Relaxed structures from a DFT study of these cases:
- bis(cyclopentadienyl)dimethylhafnium adsorbed on a full inhibitor layer of bis(dimethylamino)dimethylsilane (bound by SiMe2(NMe2)2 + H* → SiC4H12N* + C2H7N; 1.7 per nm²) on amorphous HfO2 with 6.7 OH per nm²
- the reaction O-H* + HfCp2Me2 → O-Hf(C5H5)2Me* + CH4 (HfCp2Me2 = bis(cyclopentadienyl)dimethylhafnium) at a full inhibitor layer of bis(dimethylamino)dimethylsilane (bound by SiMe2(NMe2)2 + H* → SiC4H12N* + C2H7N; 1.7 per nm²) on amorphous HfO2 with 6.7 OH per nm²
- the reaction O-H* + HfCp2Me2 → O-Hf(C5H5)Me2* + CpH (HfCp2Me2 = bis(cyclopentadienyl)dimethylhafnium) at a full inhibitor layer of bis(dimethylamino)dimethylsilane (bound by SiMe2(NMe2)2 + H* → SiC4H12N* + C2H7N; 1.7 per nm²) on amorphous HfO2 with 6.7 OH per nm²
- the reaction O-[C4H12NSi]* + HfCp2Me2 → O-Hf(C5H5)2Me* + [C4H12NSi]Me (HfCp2Me2 = bis(cyclopentadienyl)dimethylhafnium) at a full inhibitor layer of bis(dimethylamino)dimethylsilane (bound by SiMe2(NMe2)2 + H* → SiC4H12N* + C2H7N; 1.7 per nm²) on amorphous HfO2 with 6.7 OH per nm²
- bis(cyclopentadienyl)dimethylhafnium adsorbed on a full inhibitor layer of bis(dimethylamino)dimethylsilane (bound by SiMe2(NMe2)2 + H* → SiC4H12N* + C2H7N; 1.7 per nm²), less one molecule per cell, on amorphous HfO2 with 6.7 OH per nm²
- the reaction O-H* + HfCp2Me2 → O-Hf(C5H5)2Me* + CH4 (HfCp2Me2 = bis(cyclopentadienyl)dimethylhafnium) at a full inhibitor layer of bis(dimethylamino)dimethylsilane (bound by SiMe2(NMe2)2 + H* → SiC4H12N* + C2H7N; 1.7 per nm²), less one molecule per cell, on amorphous HfO2 with 6.7 OH per nm²
- the reaction O-H* + HfCp2Me2 → O-Hf(C5H5)Me2* + CpH (HfCp2Me2 = bis(cyclopentadienyl)dimethylhafnium) at a full inhibitor layer of bis(dimethylamino)dimethylsilane (bound by SiMe2(NMe2)2 + H* → SiC4H12N* + C2H7N; 1.7 per nm²), less one molecule per cell, on amorphous HfO2 with 6.7 OH per nm²
- the reaction O-[C4H12NSi]* + HfCp2Me2 → O-Hf(C5H5)2Me* + [C4H12NSi]Me (HfCp2Me2 = bis(cyclopentadienyl)dimethylhafnium) at a full inhibitor layer of bis(dimethylamino)dimethylsilane (bound by SiMe2(NMe2)2 + H* → SiC4H12N* + C2H7N; 1.7 per nm²), less one molecule per cell, on amorphous HfO2 with 6.7 OH per nm²

They can include metastable forms and reference structures, such as a clean host or a free molecule. Learned potentials proposed many of the starting structures, and made any amorphous part.

A slab (C16H41Hf29NO63Si), relaxed in r2SCAN+rVV10 with the first 49 atoms held:
151
Lattice="11.0452 0 0 -0.3012 10.8186 0 0 0 30" pbc="T T F"
H 3.936 6.808 6
O 4.147 7.473 6.655
H 0.503 1.544 7.021
H 2.618 3.776 7.005
O 1.034 0.885 7.479
O 1.971 3.436 7.627
H 6.892 8.544 7.691
O 1.544 9.102 7.87
O 9.528 8.735 8.066
Hf 3.057 7.979 8.209
H 4.377 10.627 8.22
O 2.018 6.307 8.3
O 4.565 9.685 8.312
O 6.901 8.257 8.61
Hf -0.088 9.996 8.559
O 10.165 4.413 8.75
Hf 2.333 1.742 8.914
O 4.261 1.958 8.916
Hf 1.026 4.792 8.981
H 6.879 6.044 8.958
O 9.872 0.572 9.287
O 6.962 5.309 9.578
O 7.571 2.533 9.751
Hf 8.725 8.243 9.782
O 1.72 0.124 9.932
Hf 5.617 9.168 10.042
O 1.548 3.061 10.13
Hf 8.717 4.309 10.109
O 3.958 7.954 10.117
Hf 5.618 2.347 10.356
O 9.403 6.454 10.389
O 10.53 9.066 10.431
O 5.564 0.263 10.567
Hf 8.797 1.012 10.78
O 7.66 9.826 10.836
O 0.983 5.385 10.872
O 5.046 4.194 10.951
O 6.887 7.56 10.973
O 9.74 2.813 11.216
Hf 6.206 5.764 11.69
O 1.466 8.172 11.661
Hf 0.733 10.249 11.7
Hf -0.152 6.857 11.828
Hf 0.517 3.438 11.92
O 7.726 4.499 11.956
O 4.279 2.079 12.061
O 6.846 1.814 12.203
Hf 3.387 7.977 12.179
O 5.192 9.052 12.168
O 9.964 0.165 12.26
O 0.989 1.481 12.346
O 4.175 6.116 12.335
O 2.795 10.181 12.548
Hf 5.154 0.3 12.637
O 10.294 5.041 12.596
Hf 7.38 8.7 12.742
Hf 4.033 3.99 12.788
O 9.407 8.093 12.79
O 2.083 3.909 13.152
O 6.74 6.89 13.465
O 6.693 10.461 13.489
Hf 7.488 3.13 13.603
O 5.792 4.266 13.601
O 0.457 9.906 13.731
O 0.393 6.873 13.919
Hf 10.789 1.062 13.989
O -0.07 3.156 14.216
O 3.015 8.119 14.245
O 8.864 1.727 14.264
O 4.441 0.133 14.531
Hf 10.229 5.153 14.581
Hf 10.156 8.594 14.739
O 8.288 4.702 14.814
O 7.943 8.764 14.835
Hf 2.26 10.093 14.759
H 5.8 4.897 14.898
O 3.217 5.218 15.016
Hf 7.91 0.137 15.143
O 1.557 1.227 15.088
O 6.569 1.879 15.079
Hf 1.865 3.322 15.136
O 3.891 2.853 15.164
Hf 7.431 6.704 15.372
Hf 1.939 6.794 15.366
O 9.628 10.515 15.386
O 9.471 6.842 15.626
O 0.752 5.043 15.817
O 5.881 5.337 15.823
O 0.99 8.623 15.869
Hf 4.923 1.373 16.072
O 3.109 10.728 16.713
O 6.24 10.736 16.712
Hf 4.208 4.69 16.799
O 6.683 7.642 16.978
H 6.137 9.814 17.012
O 2.371 3.593 17.22
O 2.953 6.453 17.175
H 2.819 0.029 17.465
O 5.021 2.835 17.538
H 6.086 7.136 17.548
H -0.152 10.438 17.507
H 1.697 4.202 17.552
H 7.625 4.329 17.647
H 3.02 6.93 18.008
H 1.42 8.63 17.99
H 8.139 2.697 18.078
H 1.091 2.002 18.3
H 5.649 2.994 18.33
C 10.964 0.114 18.438
C 7.883 3.681 18.488
O 5.039 5.475 18.471
C 0.39 1.383 18.843
H 8.777 4.077 18.988
C 1.691 8.573 19.037
H 3.73 9.47 19.088
H 3.427 1.425 19.287
H 7.768 6.639 19.301
N 6.741 3.56 19.399
H 9.269 9.503 19.436
C 9.804 10.441 19.456
C 2.909 9.008 19.617
Si 5.899 5.075 19.785
H 7.275 1.624 20.006
H -0.108 7.632 19.96
C 10.878 1.672 20.11
C 0.878 8.055 20.081
C 7.14 6.414 20.167
C 3.044 1.158 20.278
H 6.627 7.34 20.443
Hf 1.052 10.508 20.445
C 10.05 0.591 20.485
C 7.007 2.587 20.454
H 2.677 2.095 20.715
H 0.036 2.55 20.707
H 3.899 0.818 20.874
H 4.133 3.895 21.048
H 7.788 6.13 21.001
C 2.839 8.774 21.009
H 6.118 2.443 21.067
H 7.842 2.889 21.102
C 4.778 4.758 21.232
C 1.593 8.176 21.294
H 9.497 0.508 21.408
H 4.135 5.63 21.375
H 3.592 9.041 21.734
H 5.321 4.586 22.164
H 1.238 7.894 22.273
C 0.731 10.751 22.65
H 0.776 0.972 22.881
H -0.067 10.128 23.068
H 1.646 10.502 23.199

A slab (C16H41Hf29NO63Si), relaxed in r2SCAN+rVV10 with the first 49 atoms held:
151
Lattice="11.0452 0 0 -0.3012 10.8186 0 0 0 30" pbc="T T F"
H 3.936 6.808 6
O 4.147 7.473 6.655
H 0.503 1.544 7.021
H 2.618 3.776 7.005
O 1.034 0.885 7.479
O 1.971 3.436 7.627
H 6.892 8.544 7.691
O 1.544 9.102 7.87
O 9.528 8.735 8.066
Hf 3.057 7.979 8.209
H 4.377 10.627 8.22
O 2.018 6.307 8.3
O 4.565 9.685 8.312
O 6.901 8.257 8.61
Hf -0.088 9.996 8.559
O 10.165 4.413 8.75
Hf 2.333 1.742 8.914
O 4.261 1.958 8.916
Hf 1.026 4.792 8.981
H 6.879 6.044 8.958
O 9.872 0.572 9.287
O 6.962 5.309 9.578
O 7.571 2.533 9.751
Hf 8.725 8.243 9.782
O 1.72 0.124 9.932
Hf 5.617 9.168 10.042
O 1.548 3.061 10.13
Hf 8.717 4.309 10.109
O 3.958 7.954 10.117
Hf 5.618 2.347 10.356
O 9.403 6.454 10.389
O 10.53 9.066 10.431
O 5.564 0.263 10.567
Hf 8.797 1.012 10.78
O 7.66 9.826 10.836
O 0.983 5.385 10.872
O 5.046 4.194 10.951
O 6.887 7.56 10.973
O 9.74 2.813 11.216
Hf 6.206 5.764 11.69
O 1.466 8.172 11.661
Hf 0.733 10.249 11.7
Hf -0.152 6.857 11.828
Hf 0.517 3.438 11.92
O 7.726 4.499 11.956
O 4.279 2.079 12.061
O 6.846 1.814 12.203
Hf 3.387 7.977 12.179
O 5.192 9.052 12.168
O 9.962 0.165 12.259
O 0.985 1.48 12.343
O 4.173 6.112 12.334
O 2.796 10.173 12.54
Hf 5.157 0.302 12.632
O 10.294 5.037 12.592
Hf 4.026 3.997 12.78
O 9.402 8.092 12.799
Hf 7.377 8.687 12.753
O 2.083 3.883 13.16
O 6.737 6.879 13.473
O 6.69 10.451 13.503
Hf 7.477 3.126 13.611
O 5.777 4.252 13.616
O 0.456 9.904 13.728
O 0.397 6.868 13.907
Hf 10.788 1.062 13.985
O -0.075 3.154 14.227
O 3.029 8.121 14.242
O 8.86 1.727 14.263
O 4.409 0.202 14.504
Hf 10.234 5.148 14.576
Hf 10.166 8.594 14.745
O 8.285 4.707 14.817
Hf 2.262 10.097 14.754
H 5.775 4.909 14.917
O 7.929 8.745 14.867
O 3.205 5.201 15.009
Hf 7.91 0.137 15.15
O 1.56 1.221 15.085
O 6.567 1.868 15.094
Hf 1.858 3.321 15.16
O 3.884 2.864 15.25
Hf 7.452 6.677 15.39
Hf 1.946 6.8 15.353
O 9.626 10.512 15.372
O 9.489 6.835 15.628
O 0.751 5.054 15.816
O 5.86 5.349 15.84
O 0.986 8.611 15.86
Hf 4.924 1.348 16.097
O 3.174 10.644 16.68
O 6.25 10.744 16.731
Hf 4.187 4.654 16.794
O 2.979 6.487 17.148
O 6.846 7.495 17.125
H 6.144 9.852 17.097
O 2.342 3.601 17.246
H 2.768 10.424 17.528
O 5.024 2.807 17.562
H 1.662 4.175 17.62
H -0.135 10.777 17.619
H -0.097 6.669 17.732
H 6.206 6.999 17.655
H 8.796 9.107 17.742
H 3.157 7.024 17.924
H 7.489 4.653 18.068
H 8.092 2.999 18.238
H 1.774 8.936 18.169
H 5.617 2.945 18.377
O 4.919 5.406 18.542
C 9.164 9.749 18.531
C 10.268 10.63 18.475
C 7.743 3.877 18.794
C 10.78 6.623 18.798
H 8.591 6.938 18.909
C 1.835 9.193 19.234
H 2.087 10.256 19.34
H 8.569 4.237 19.419
C 9.524 6.758 19.426
N 6.563 3.526 19.587
H 1.768 6.284 19.643
C 10.696 0.429 19.74
H 2.639 8.608 19.692
C 0.711 6.425 19.807
C 8.607 9.827 19.835
H 0.42 1.132 20.025
Si 5.408 4.809 19.967
H 7.297 1.616 20.057
Hf -0.2 8.774 20.094
H 7.751 9.272 20.189
H 3.604 3.153 20.308
H 6.876 6.748 20.401
C 6.878 2.491 20.565
C 9.366 10.762 20.577
C 9.724 6.673 20.824
C 3.998 4 20.877
H 3.183 4.719 20.998
C 6.146 6.185 20.985
H 5.979 2.179 21.096
C 0.059 6.455 21.057
H 7.622 2.828 21.301
H 5.364 6.882 21.298
H 9.508 0.215 21.608
H 8.963 6.769 21.584
H 4.27 3.65 21.875
H 6.64 5.812 21.885
H 0.526 6.353 22.023
C 0.338 9.232 22.222
H 0.585 10.291 22.352
H 1.216 8.649 22.523
H 10.59 8.998 22.941

A slab (C4H25Hf28NO63Si), relaxed in r2SCAN+rVV10 with the first 49 atoms held:
122
Lattice="11.0452 0 0 -0.3012 10.8186 0 0 0 30" pbc="T T F"
H 3.936 6.808 6
O 4.147 7.473 6.655
H 0.503 1.544 7.021
H 2.618 3.776 7.005
O 1.034 0.885 7.479
O 1.971 3.436 7.627
H 6.892 8.544 7.691
O 1.544 9.102 7.87
O 9.528 8.735 8.066
Hf 3.057 7.979 8.209
H 4.377 10.627 8.22
O 2.018 6.307 8.3
O 4.565 9.685 8.312
O 6.901 8.257 8.61
Hf -0.088 9.996 8.559
O 10.165 4.413 8.75
Hf 2.333 1.742 8.914
O 4.261 1.958 8.916
Hf 1.026 4.792 8.981
H 6.879 6.044 8.958
O 9.872 0.572 9.287
O 6.962 5.309 9.578
O 7.571 2.533 9.751
Hf 8.725 8.243 9.782
O 1.72 0.124 9.932
Hf 5.617 9.168 10.042
O 1.548 3.061 10.13
Hf 8.717 4.309 10.109
O 3.958 7.954 10.117
Hf 5.618 2.347 10.356
O 9.403 6.454 10.389
O 10.53 9.066 10.431
O 5.564 0.263 10.567
Hf 8.797 1.012 10.78
O 7.66 9.826 10.836
O 0.983 5.385 10.872
O 5.046 4.194 10.951
O 6.887 7.56 10.973
O 9.74 2.813 11.216
Hf 6.206 5.764 11.69
O 1.466 8.172 11.661
Hf 0.733 10.249 11.7
Hf -0.152 6.857 11.828
Hf 0.517 3.438 11.92
O 7.726 4.499 11.956
O 4.279 2.079 12.061
O 6.846 1.814 12.203
Hf 3.387 7.977 12.179
O 5.192 9.052 12.168
O 9.959 0.164 12.263
O 0.984 1.48 12.341
O 4.174 6.114 12.334
O 2.795 10.179 12.548
Hf 5.153 0.299 12.636
O 10.296 5.039 12.596
Hf 7.386 8.699 12.741
Hf 4.03 3.995 12.781
O 9.411 8.093 12.795
O 2.085 3.895 13.154
O 6.739 6.889 13.464
O 6.695 10.461 13.484
Hf 7.486 3.129 13.604
O 5.787 4.262 13.603
O 0.453 9.905 13.731
O 0.397 6.87 13.919
Hf 10.79 1.062 13.99
O -0.07 3.155 14.223
O 3.019 8.111 14.244
O 8.864 1.729 14.262
O 4.44 0.135 14.529
Hf 10.231 5.154 14.581
O 8.287 4.704 14.81
Hf 10.164 8.599 14.755
O 7.942 8.765 14.837
Hf 2.257 10.088 14.76
H 5.795 4.897 14.897
O 3.208 5.207 15.02
Hf 7.911 0.135 15.137
O 1.569 1.226 15.073
O 6.568 1.875 15.082
Hf 1.863 3.323 15.145
O 3.896 2.857 15.204
Hf 7.433 6.704 15.369
Hf 1.933 6.802 15.374
O 9.628 10.521 15.395
O 9.471 6.841 15.622
O 0.75 5.045 15.824
O 5.874 5.338 15.823
O 0.998 8.62 15.864
Hf 4.925 1.357 16.077
O 3.113 10.707 16.708
O 6.252 10.735 16.717
Hf 4.204 4.664 16.789
O 6.685 7.632 16.982
H 6.148 9.815 17.022
O 2.369 3.576 17.228
O 2.965 6.448 17.18
H 2.499 10.798 17.442
H 6.089 7.12 17.547
O 5.041 2.817 17.553
H 1.691 4.161 17.589
H 7.559 4.557 17.553
H 8.208 2.947 17.822
H 3.148 6.946 17.979
H 5.722 2.99 18.286
C 7.926 3.879 18.325
O 5.029 5.455 18.48
H 8.826 4.31 18.784
N 6.869 3.622 19.305
H 7.636 6.778 19.458
H 7.622 1.732 19.822
Si 5.904 5.032 19.776
C 7.306 2.66 20.31
C 7.016 6.434 20.29
H 6.431 7.292 20.632
H 8.155 3.029 20.902
H 4.217 3.609 20.892
H 6.489 2.422 20.99
H 7.677 6.137 21.109
C 4.793 4.495 21.17
H 4.08 5.294 21.386
H 5.333 4.279 22.094

A slab (C16H41Hf29NO63Si), relaxed in r2SCAN+rVV10 with the first 49 atoms held:
151
Lattice="11.0452 0 0 -0.3012 10.8186 0 0 0 30" pbc="T T F"
H 3.936 6.808 6
O 4.147 7.473 6.655
H 0.503 1.544 7.021
H 2.618 3.776 7.005
O 1.034 0.885 7.479
O 1.971 3.436 7.627
H 6.892 8.544 7.691
O 1.544 9.102 7.87
O 9.528 8.735 8.066
Hf 3.057 7.979 8.209
H 4.377 10.627 8.22
O 2.018 6.307 8.3
O 4.565 9.685 8.312
O 6.901 8.257 8.61
Hf -0.088 9.996 8.559
O 10.165 4.413 8.75
Hf 2.333 1.742 8.914
O 4.261 1.958 8.916
Hf 1.026 4.792 8.981
H 6.879 6.044 8.958
O 9.872 0.572 9.287
O 6.962 5.309 9.578
O 7.571 2.533 9.751
Hf 8.725 8.243 9.782
O 1.72 0.124 9.932
Hf 5.617 9.168 10.042
O 1.548 3.061 10.13
Hf 8.717 4.309 10.109
O 3.958 7.954 10.117
Hf 5.618 2.347 10.356
O 9.403 6.454 10.389
O 10.53 9.066 10.431
O 5.564 0.263 10.567
Hf 8.797 1.012 10.78
O 7.66 9.826 10.836
O 0.983 5.385 10.872
O 5.046 4.194 10.951
O 6.887 7.56 10.973
O 9.74 2.813 11.216
Hf 6.206 5.764 11.69
O 1.466 8.172 11.661
Hf 0.733 10.249 11.7
Hf -0.152 6.857 11.828
Hf 0.517 3.438 11.92
O 7.726 4.499 11.956
O 4.279 2.079 12.061
O 6.846 1.814 12.203
Hf 3.387 7.977 12.179
O 5.192 9.052 12.168
O 9.957 0.155 12.267
O 0.98 1.477 12.335
O 4.172 6.117 12.329
O 10.3 5.038 12.602
O 2.796 10.192 12.559
Hf 5.125 0.295 12.653
Hf 7.382 8.712 12.729
Hf 4.031 3.998 12.786
O 9.415 8.094 12.783
O 2.084 3.887 13.142
O 6.75 6.9 13.453
O 6.677 10.458 13.484
Hf 7.475 3.119 13.614
O 5.791 4.283 13.595
O 0.47 9.902 13.734
O 0.392 6.872 13.917
Hf 10.79 1.062 13.982
O -0.058 3.15 14.231
O 3.028 8.121 14.239
O 8.872 1.738 14.26
O 4.421 0.092 14.582
Hf 10.233 5.148 14.586
Hf 10.158 8.594 14.725
O 8.291 4.708 14.803
H 5.81 4.942 14.841
O 7.964 8.776 14.812
Hf 2.234 10.106 14.813
O 3.229 5.192 14.962
Hf 7.906 0.147 15.127
O 1.583 1.215 15.06
O 6.556 1.849 15.058
Hf 1.886 3.332 15.135
O 3.903 2.837 15.175
Hf 1.959 6.79 15.341
Hf 7.436 6.738 15.351
O 9.638 10.52 15.379
O 9.478 6.85 15.634
O 0.772 5.038 15.811
O 5.884 5.398 15.769
O 1.023 8.613 15.864
Hf 4.892 1.34 16.113
O 6.25 10.699 16.69
Hf 4.251 4.699 16.751
O 6.604 7.74 16.887
H 6.166 9.758 16.949
O 3.369 0.126 16.981
O 2.991 6.414 17.119
H 0.619 1.491 17.173
O 2.431 3.582 17.219
H 7.554 4.356 17.274
O 5.195 2.922 17.445
H 6.009 7.232 17.455
H -0.128 9.715 17.487
H 1.766 4.173 17.597
H 8.327 2.868 17.795
H 3.04 6.922 17.941
C 0.555 0.985 18.121
C 8.009 3.862 18.133
H 5.846 3.08 18.201
H -0.072 6.248 18.336
C 0.015 10.426 18.282
H 8.905 4.417 18.437
O 5.095 5.492 18.436
H 1.801 8.212 18.408
H 5.84 0.794 18.724
H 3.57 8.365 18.723
Hf 2.735 0.036 18.894
H 7.979 6.793 18.909
H 0.061 4.59 18.951
C 2.563 8.626 19.071
N 7.033 3.729 19.22
C 0.236 5.64 19.185
C 0.805 1.541 19.4
H 1.293 5.808 19.39
C 5.094 0.721 19.498
H 4.108 2.728 19.529
H 1.046 2.572 19.61
Si 6.16 5.221 19.627
C 0.09 10.127 19.664
C 7.387 6.617 19.809
C 4.203 1.737 19.94
H 7.911 1.954 19.928
H 6.884 7.559 20.045
H 10.696 5.907 20.063
H 2.43 8.205 20.07
H -0.04 9.152 20.106
H 5.067 9.446 20.17
C 7.584 2.927 20.31
C 4.566 10.395 20.28
C 0.668 0.501 20.354
H 8.072 6.397 20.633
H 8.458 3.406 20.777
C 3.48 1.222 21.038
H 6.828 2.749 21.074
C 3.558 10.699 21.227
H 4.677 4.091 21.3
C 5.296 4.989 21.262
H 0.781 0.597 21.422
H 4.644 5.851 21.431
H 2.737 1.76 21.602
H 3.149 10.017 21.957
H 6.004 4.945 22.093

A slab (C15H37Hf29NO63Si), relaxed in r2SCAN+rVV10 with the first 49 atoms held:
146
Lattice="11.0452 0 0 -0.3012 10.8186 0 0 0 30" pbc="T T F"
H 3.936 6.808 6
O 4.147 7.473 6.655
H 0.503 1.544 7.021
H 2.618 3.776 7.005
O 1.034 0.885 7.479
O 1.971 3.436 7.627
H 6.892 8.544 7.691
O 1.544 9.102 7.87
O 9.528 8.735 8.066
Hf 3.057 7.979 8.209
H 4.377 10.627 8.22
O 2.018 6.307 8.3
O 4.565 9.685 8.312
O 6.901 8.257 8.61
Hf -0.088 9.996 8.559
O 10.165 4.413 8.75
Hf 2.333 1.742 8.914
O 4.261 1.958 8.916
Hf 1.026 4.792 8.981
H 6.879 6.044 8.958
O 9.872 0.572 9.287
O 6.962 5.309 9.578
O 7.571 2.533 9.751
Hf 8.725 8.243 9.782
O 1.72 0.124 9.932
Hf 5.617 9.168 10.042
O 1.548 3.061 10.13
Hf 8.717 4.309 10.109
O 3.958 7.954 10.117
Hf 5.618 2.347 10.356
O 9.403 6.454 10.389
O 10.53 9.066 10.431
O 5.564 0.263 10.567
Hf 8.797 1.012 10.78
O 7.66 9.826 10.836
O 0.983 5.385 10.872
O 5.046 4.194 10.951
O 6.887 7.56 10.973
O 9.74 2.813 11.216
Hf 6.206 5.764 11.69
O 1.466 8.172 11.661
Hf 0.733 10.249 11.7
Hf -0.152 6.857 11.828
Hf 0.517 3.438 11.92
O 7.726 4.499 11.956
O 4.279 2.079 12.061
O 6.846 1.814 12.203
Hf 3.387 7.977 12.179
O 5.192 9.052 12.168
O 9.955 0.153 12.268
O 0.978 1.476 12.335
O 4.173 6.117 12.334
O 10.301 5.037 12.603
O 2.796 10.191 12.559
Hf 5.124 0.295 12.652
Hf 7.382 8.713 12.728
Hf 4.03 4.002 12.782
O 9.415 8.094 12.784
O 2.084 3.881 13.144
O 6.747 6.9 13.453
O 6.677 10.459 13.483
Hf 7.472 3.117 13.615
O 5.787 4.279 13.599
O 0.469 9.901 13.734
O 0.395 6.87 13.919
Hf 10.788 1.062 13.98
O -0.059 3.149 14.233
O 3.028 8.117 14.241
O 8.87 1.736 14.26
O 4.42 0.093 14.583
Hf 10.232 5.147 14.586
Hf 10.158 8.594 14.725
O 8.289 4.708 14.8
H 5.809 4.939 14.844
O 7.961 8.776 14.811
Hf 2.234 10.103 14.813
O 3.228 5.189 14.966
Hf 7.904 0.146 15.127
O 1.587 1.215 15.05
O 6.551 1.843 15.057
Hf 1.886 3.331 15.136
O 3.902 2.835 15.193
Hf 7.434 6.738 15.349
Hf 1.957 6.788 15.346
O 9.637 10.52 15.378
O 9.475 6.85 15.628
O 0.769 5.036 15.817
O 5.883 5.398 15.772
O 1.024 8.613 15.864
Hf 4.891 1.331 16.118
O 6.249 10.694 16.692
Hf 4.254 4.688 16.753
O 6.602 7.742 16.885
H 6.168 9.751 16.948
O 3.354 0.12 16.979
H 0.584 1.434 17.117
O 2.985 6.401 17.129
O 2.423 3.584 17.224
H 7.642 4.412 17.316
O 5.211 2.916 17.447
H 6.003 7.235 17.45
H -0.16 9.668 17.51
H 1.757 4.187 17.578
H 8.381 2.895 17.804
H 3.024 6.899 17.957
C 0.52 0.956 18.08
H 5.873 3.08 18.191
C 8.067 3.881 18.169
C -0.02 10.403 18.283
O 5.101 5.478 18.441
H 1.752 8.189 18.421
H 8.965 4.412 18.517
H 5.813 0.756 18.726
H 3.519 8.346 18.74
Hf 2.698 0.028 18.883
H 7.927 6.838 18.912
C 2.512 8.615 19.08
N 7.059 3.726 19.222
C 0.767 1.552 19.34
C 5.061 0.698 19.497
H 0.998 2.592 19.517
H 4.099 2.715 19.5
Si 6.165 5.207 19.633
C 0.053 10.147 19.673
C 7.375 6.614 19.826
C 4.178 1.728 19.922
H 7.923 1.939 19.91
H 6.865 7.536 20.121
H 2.378 8.208 20.085
H -0.077 9.185 20.145
H 5.005 9.427 20.192
C 0.626 0.542 20.327
C 7.574 2.897 20.309
C 4.514 10.382 20.287
H 8.096 6.375 20.615
H 8.425 3.367 20.824
C 3.44 1.23 21.018
H 6.791 2.691 21.038
C 3.502 10.705 21.223
H 4.689 4.049 21.294
C 5.302 4.95 21.266
H 0.737 0.669 21.392
H 4.646 5.806 21.445
H 2.699 1.783 21.571
H 3.078 10.033 21.954
H 6.011 4.9 22.096

A slab (C4H25Hf28NO63Si), relaxed in r2SCAN+rVV10 with the first 49 atoms held:
122
Lattice="11.0452 0 0 -0.3012 10.8186 0 0 0 30" pbc="T T F"
H 3.936 6.808 6
O 4.147 7.473 6.655
H 0.503 1.544 7.021
H 2.618 3.776 7.005
O 1.034 0.885 7.479
O 1.971 3.436 7.627
H 6.892 8.544 7.691
O 1.544 9.102 7.87
O 9.528 8.735 8.066
Hf 3.057 7.979 8.209
H 4.377 10.627 8.22
O 2.018 6.307 8.3
O 4.565 9.685 8.312
O 6.901 8.257 8.61
Hf -0.088 9.996 8.559
O 10.165 4.413 8.75
Hf 2.333 1.742 8.914
O 4.261 1.958 8.916
Hf 1.026 4.792 8.981
H 6.879 6.044 8.958
O 9.872 0.572 9.287
O 6.962 5.309 9.578
O 7.571 2.533 9.751
Hf 8.725 8.243 9.782
O 1.72 0.124 9.932
Hf 5.617 9.168 10.042
O 1.548 3.061 10.13
Hf 8.717 4.309 10.109
O 3.958 7.954 10.117
Hf 5.618 2.347 10.356
O 9.403 6.454 10.389
O 10.53 9.066 10.431
O 5.564 0.263 10.567
Hf 8.797 1.012 10.78
O 7.66 9.826 10.836
O 0.983 5.385 10.872
O 5.046 4.194 10.951
O 6.887 7.56 10.973
O 9.74 2.813 11.216
Hf 6.206 5.764 11.69
O 1.466 8.172 11.661
Hf 0.733 10.249 11.7
Hf -0.152 6.857 11.828
Hf 0.517 3.438 11.92
O 7.726 4.499 11.956
O 4.279 2.079 12.061
O 6.846 1.814 12.203
Hf 3.387 7.977 12.179
O 5.192 9.052 12.168
O 9.958 0.164 12.263
O 0.984 1.478 12.341
O 4.173 6.113 12.333
O 2.795 10.178 12.549
Hf 5.152 0.3 12.636
O 10.296 5.039 12.596
Hf 7.387 8.7 12.741
Hf 4.03 3.997 12.78
O 9.41 8.091 12.795
O 2.085 3.892 13.154
O 6.739 6.89 13.464
O 6.695 10.46 13.484
Hf 7.486 3.129 13.605
O 5.785 4.26 13.604
O 0.453 9.905 13.731
O 0.396 6.868 13.92
Hf 10.791 1.062 13.99
O -0.07 3.156 14.223
O 3.019 8.11 14.244
O 8.864 1.729 14.263
O 4.441 0.137 14.531
Hf 10.231 5.154 14.581
O 8.286 4.704 14.81
Hf 10.164 8.6 14.755
O 7.943 8.765 14.836
Hf 2.257 10.088 14.76
H 5.794 4.899 14.9
O 3.206 5.203 15.02
Hf 7.912 0.134 15.137
O 1.569 1.225 15.072
O 6.568 1.873 15.084
Hf 1.864 3.325 15.147
O 3.896 2.855 15.215
Hf 7.433 6.705 15.367
Hf 1.933 6.801 15.375
O 9.628 10.522 15.396
O 9.47 6.841 15.623
O 0.75 5.045 15.825
O 5.875 5.339 15.825
O 0.997 8.619 15.864
Hf 4.928 1.355 16.081
O 3.116 10.702 16.709
O 6.252 10.726 16.714
Hf 4.204 4.662 16.792
O 6.684 7.637 16.979
H 6.151 9.804 17.015
O 2.37 3.576 17.232
O 2.965 6.448 17.179
H 2.503 10.789 17.444
H 6.088 7.126 17.543
O 5.055 2.82 17.555
H 1.693 4.157 17.6
H 7.575 4.613 17.554
H 8.262 3.017 17.815
H 3.153 6.945 17.977
H 5.746 3.001 18.275
C 7.952 3.938 18.323
O 5.021 5.455 18.483
H 8.838 4.388 18.793
N 6.894 3.649 19.293
H 7.617 6.806 19.449
H 7.669 1.763 19.792
Si 5.908 5.042 19.774
C 7.341 2.682 20.289
C 6.998 6.464 20.281
H 6.396 7.317 20.606
H 8.186 3.055 20.886
H 4.254 3.586 20.899
H 6.526 2.427 20.965
H 7.658 6.19 21.109
C 4.815 4.484 21.173
H 4.087 5.269 21.391
H 5.363 4.28 22.095
